Relaxed structures from a DFT study of these cases:
- Co in place of one Ta atom in the top plane of the Ta(110) surface
- Co in place of one Ta atom 2.2 Å below the Ta(110) surface
- Co in place of one Ta atom 4.6 Å below the Ta(110) surface

They can include metastable forms, forms that only their symmetry keeps from distorting, and reference structures, such as a clean host or a free molecule. Many lattices were held, and may come from another functional. Learned potentials proposed many of the starting structures, and made any amorphous part.

A slab (1 Co and 47 Ta atoms), relaxed in rev-vdW-DF2 with the first 16 atoms held:
48
Lattice="8.0841 0 0 -2.6947 7.6218 0 0 0 25.2" pbc="T T F"
Ta 4.042 0 5.5
Ta 6.737 0.953 5.5
Ta 1.347 1.906 5.5
Ta 4.042 2.858 5.5
Ta -1.347 3.811 5.5
Ta 1.347 4.764 5.5
Ta 4.042 5.716 5.5
Ta -1.347 6.669 5.5
Ta 0 0 7.834
Ta 2.695 0.953 7.834
Ta 5.389 1.906 7.834
Ta 0 2.858 7.834
Ta 2.695 3.811 7.834
Ta 5.389 4.764 7.834
Ta 0 5.716 7.834
Ta 2.695 6.669 7.834
Ta 4.041 0.002 10.148
Ta 4.044 5.716 10.149
Ta 6.735 0.951 10.153
Ta 1.347 1.907 10.152
Ta 4.043 2.859 10.155
Ta -1.346 3.811 10.152
Ta 1.35 4.768 10.153
Ta -1.347 6.67 10.155
Ta 0.008 0.005 12.496
Ta 2.687 0.963 12.502
Ta 5.391 1.915 12.496
Ta 0.002 2.861 12.497
Ta 2.696 3.808 12.496
Ta 5.401 4.76 12.502
Ta -0.004 5.717 12.497
Ta 2.696 6.672 12.486
Ta 4.03 0.015 14.834
Ta 6.714 0.921 14.808
Ta 4.045 2.863 14.838
Ta 1.376 4.804 14.808
Ta 4.06 5.71 14.834
Ta -1.345 6.673 14.838
Ta 1.335 1.92 14.864
Ta -1.33 3.805 14.864
Co 0.003 2.863 16.758
Ta -0.008 0.083 17.038
Ta 5.47 1.926 17.038
Ta 2.62 3.801 17.038
Ta 0.014 5.643 17.038
Ta 2.743 0.926 17.056
Ta 5.347 4.801 17.056
Ta 2.698 6.674 17.084

A slab (1 Co and 47 Ta atoms, net moment 0.3 μB), relaxed in rev-vdW-DF2 with the first 16 atoms held:
48
Lattice="8.0841 0 0 -2.6947 7.6218 0 0 0 25.2" pbc="T T F"
Ta 4.042 0 5.5
Ta 6.737 0.953 5.5
Ta 1.347 1.906 5.5
Ta 4.042 2.858 5.5
Ta -1.347 3.811 5.5
Ta 1.347 4.764 5.5
Ta 4.042 5.716 5.5
Ta -1.347 6.669 5.5
Ta 0 0 7.834
Ta 2.695 0.953 7.834
Ta 5.389 1.906 7.834
Ta 0 2.858 7.834
Ta 2.695 3.811 7.834
Ta 5.389 4.764 7.834
Ta 0 5.716 7.834
Ta 2.695 6.669 7.834
Ta 4.042 5.717 10.135
Ta 4.035 0.005 10.157
Ta 6.741 0.96 10.151
Ta 1.347 1.906 10.153
Ta 4.038 2.852 10.151
Ta -1.34 3.806 10.157
Ta 1.342 4.758 10.151
Ta -1.342 6.675 10.151
Ta 2.669 0.971 12.517
Ta 5.389 1.906 12.489
Ta 0.026 2.84 12.517
Ta 2.702 3.821 12.468
Ta 5.396 4.759 12.478
Ta 0 5.717 12.489
Ta 2.688 6.674 12.478
Ta 5.382 7.612 12.468
Ta 6.78 0.971 14.795
Co 1.347 1.906 14.785
Ta 3.999 2.84 14.795
Ta 6.713 3.828 14.773
Ta 1.345 4.717 14.795
Ta 4.042 5.717 14.797
Ta -1.345 6.716 14.795
Ta 1.371 7.605 14.773
Ta 2.623 1.004 16.896
Ta 0.072 2.808 16.896
Ta 5.389 1.906 17.003
Ta 2.724 3.852 17.045
Ta 5.409 4.75 17.017
Ta 0 5.717 17.003
Ta 2.675 6.683 17.017
Ta 5.36 7.581 17.045

A slab (1 Co and 47 Ta atoms), relaxed in rev-vdW-DF2 with the first 16 atoms held:
48
Lattice="8.0841 0 0 -2.6947 7.6218 0 0 0 25.2" pbc="T T F"
Ta 4.042 0 5.5
Ta 6.737 0.953 5.5
Ta 1.347 1.906 5.5
Ta 4.042 2.858 5.5
Ta -1.347 3.811 5.5
Ta 1.347 4.764 5.5
Ta 4.042 5.716 5.5
Ta -1.347 6.669 5.5
Ta 0 0 7.834
Ta 2.695 0.953 7.834
Ta 5.389 1.906 7.834
Ta 0 2.858 7.834
Ta 2.695 3.811 7.834
Ta 5.389 4.764 7.834
Ta 0 5.716 7.834
Ta 2.695 6.669 7.834
Ta 1.347 1.904 10.144
Ta -1.342 3.819 10.124
Ta 1.353 4.758 10.144
Ta 4.041 5.715 10.144
Ta -1.355 6.672 10.144
Ta 1.34 7.612 10.124
Ta 6.708 0.971 10.184
Ta 4.069 2.837 10.184
Ta 2.744 0.98 12.445
Co 5.388 1.903 12.447
Ta -0.051 2.827 12.445
Ta 2.662 3.831 12.446
Ta 5.378 4.705 12.445
Ta 2.704 6.724 12.445
Ta -2.664 7.597 12.446
Ta -0.001 5.714 12.454
Ta 6.712 0.967 14.709
Ta 1.346 1.903 14.742
Ta 4.065 2.839 14.709
Ta 4.041 5.714 14.742
Ta -1.344 3.815 14.761
Ta 1.352 4.757 14.752
Ta -1.355 6.671 14.752
Ta 1.341 7.612 14.761
Ta 2.696 0.954 16.982
Ta 5.388 1.902 16.971
Ta -0.005 2.851 16.982
Ta 2.694 3.807 16.967
Ta 5.385 4.756 16.982
Ta -0.002 5.713 17.004
Ta 2.696 6.67 16.982
Ta 5.387 7.619 16.967
